Relaxed structures: Hg0.1875Mg0.8125S/Zn0.375Mg0.625S0.1875Se0.75Te0.0625 on Zn0.625Cd0.375Se(001)

Each layer is strained to the substrate's lattice, and an alloy is one quasirandom cell.

Bulk Hg0.1875Mg0.8125S, strained in its (001) plane (3 Hg, 13 Mg and 16 S atoms), relaxed in r2SCAN+rVV10:
32
Lattice="8.235 0 0 0 8.235 0 0 0 10.9829" pbc="T T T"
Mg 4.118 0 0.633
Hg 0 0 0.709
Mg 0 4.118 0.74
Mg 4.117 4.117 0.668
S 2.159 0 2.099
S 6.076 0 2.098
S 2.083 4.117 2.051
S 6.152 4.117 2.052
Mg 2.109 2.066 3.408
Mg 6.126 2.065 3.409
Mg 2.109 6.169 3.408
Mg 6.126 6.17 3.408
S 0 2.057 4.656
S 0 6.177 4.655
S 4.117 2.062 4.827
S 4.117 6.174 4.827
Hg 0 0 6.184
Mg 4.117 0.001 6.176
Hg 0 4.117 6.188
Mg 4.117 4.118 6.172
S 2.129 0 7.62
S 6.106 0 7.621
S 2.134 4.117 7.608
S 6.1 4.118 7.609
Mg 2.063 2.061 8.943
Mg 6.172 2.061 8.944
Mg 2.064 6.173 8.943
Mg 6.172 6.174 8.944
S 0 2.142 10.261
S 4.117 2.064 10.303
S 0.001 6.093 10.26
S 4.117 6.17 10.303

Bulk Zn0.375Mg0.625S0.1875Se0.75Te0.0625, strained in its (001) plane (10 Mg, 3 S, 12 Se, 1 Te and 6 Zn atoms), relaxed in r2SCAN+rVV10:
32
Lattice="8.235 0 0 0 8.235 0 0 0 11.5559" pbc="T T T"
Zn 8.15 4.142 0.849
Zn 4.138 8.092 0.779
Zn 8.205 8.206 0.786
Mg 4.223 4.287 0.87
Se 2.057 8.178 2.104
Se 1.999 4.141 2.159
Se 6.167 8.189 2.2
S 6.252 4.145 2.277
Zn 6.201 2.089 3.51
Mg 2.053 2.028 3.559
Zn 6.153 6.136 3.607
Mg 2.089 6.176 3.657
Se 4.196 2.073 4.942
S 4.194 6.158 4.945
Se 8.17 1.992 5.013
Se 8.162 6.215 5.014
Mg 4.171 4.175 6.405
Mg 4.165 8.176 6.359
Zn 8.205 8.201 6.434
Mg 8.23 4.121 6.462
Se 2.009 8.196 7.827
Se 2.085 4.174 7.908
Se 6.227 8.207 7.874
Se 6.183 4.187 7.957
Mg 1.894 2.055 9.313
Mg 6.286 2.058 9.315
Mg 2.088 6.205 9.489
Mg 6.12 6.231 9.487
Te 4.103 2.016 10.905
S 4.121 6.22 10.915
Se 8.197 2.07 11.007
Se 8.205 6.16 10.97

A superlattice of the two layers (4 Hg, 33 Mg, 29 S, 18 Se, 1 Te and 11 Zn atoms), relaxed in r2SCAN:
96
Lattice="8.235 0 0 0 8.235 0 0 0 33.8348" pbc="T T T"
Mg 4.156 4.166 0.591
Mg 4.179 8.169 0.553
Hg 8.209 0.018 0.672
Mg 8.205 4.094 0.737
S 2.103 4.119 1.984
S 2.191 8.222 2.021
S 6.135 4.117 2.057
S 6.066 8.224 2.108
Mg 2.122 2.058 3.363
Mg 6.124 2.062 3.417
Mg 2.108 6.166 3.377
Mg 6.138 6.162 3.43
S 0.018 2.054 4.641
S 0.017 6.173 4.663
S 4.107 2.059 4.825
S 4.107 6.169 4.823
Hg 0.005 0.004 6.207
Hg 0.005 4.107 6.21
Mg 4.113 4.115 6.176
Mg 4.113 8.231 6.18
S 2.146 4.115 7.636
S 6.09 4.115 7.631
S 6.095 8.234 7.645
S 2.14 8.233 7.651
Mg 2.085 2.063 8.985
Mg 6.145 2.062 8.99
Mg 2.084 6.168 8.985
Mg 6.146 6.169 8.99
S 0.002 2.143 10.279
S 0.002 6.088 10.282
S 4.11 2.061 10.392
S 4.11 6.171 10.394
Hg 0.018 -0.001 11.718
Mg 4.097 0 11.742
Mg 0.007 4.114 11.749
Mg 4.104 4.115 11.763
S 6.111 0.001 13.145
S 2.048 4.113 13.143
S 6.181 4.113 13.101
S 2.118 0.001 13.208
Mg 2.038 2.073 14.542
Mg 6.189 2.06 14.468
Mg 2.045 6.159 14.529
Mg 6.182 6.171 14.455
S 4.148 2.028 15.825
S 4.148 6.195 15.825
S 8.195 2.078 15.886
S 8.195 6.156 15.86
Zn 4.152 8.225 17.041
Zn 8.2 8.217 17.083
Mg 4.214 4.11 17.154
Zn 8.146 4.136 17.163
Se 2.07 8.225 18.379
Se 2.006 4.13 18.458
Se 6.164 8.226 18.501
S 6.239 4.127 18.582
Mg 2.029 2.037 19.885
Zn 6.205 2.095 19.856
Zn 6.145 6.143 19.894
Mg 2.122 6.201 19.92
Se 4.179 2.076 21.275
S 4.194 6.17 21.261
Se 8.182 6.235 21.294
Se 8.169 2.013 21.364
Mg 4.148 4.188 22.733
Mg 4.156 8.177 22.703
Mg 8.212 4.164 22.79
Zn 8.205 8.201 22.768
Se 2.009 8.192 24.18
Se 6.227 8.196 24.223
Se 2.069 4.178 24.258
Se 6.168 4.181 24.299
Mg 1.919 2.05 25.676
Mg 6.304 2.049 25.68
Mg 2.09 6.205 25.857
Mg 6.129 6.217 25.855
Te 4.121 2.009 27.276
S 4.124 6.234 27.279
Se 8.21 6.165 27.349
Se 8.216 2.066 27.378
Zn 4.141 8.094 28.733
Zn 8.207 8.207 28.745
Zn 8.15 4.141 28.795
Mg 4.201 4.297 28.778
Se 2.011 4.158 30.096
Se 2.06 8.174 30.079
S 6.221 4.144 30.193
Se 6.168 8.181 30.175
Mg 2.069 2.048 31.503
Zn 6.158 2.107 31.468
Zn 6.147 6.101 31.575
Mg 2.11 6.166 31.642
Se 4.183 2.065 32.943
Se 8.165 2.138 32.91
Se 8.166 6.086 32.979
S 4.203 6.151 32.957
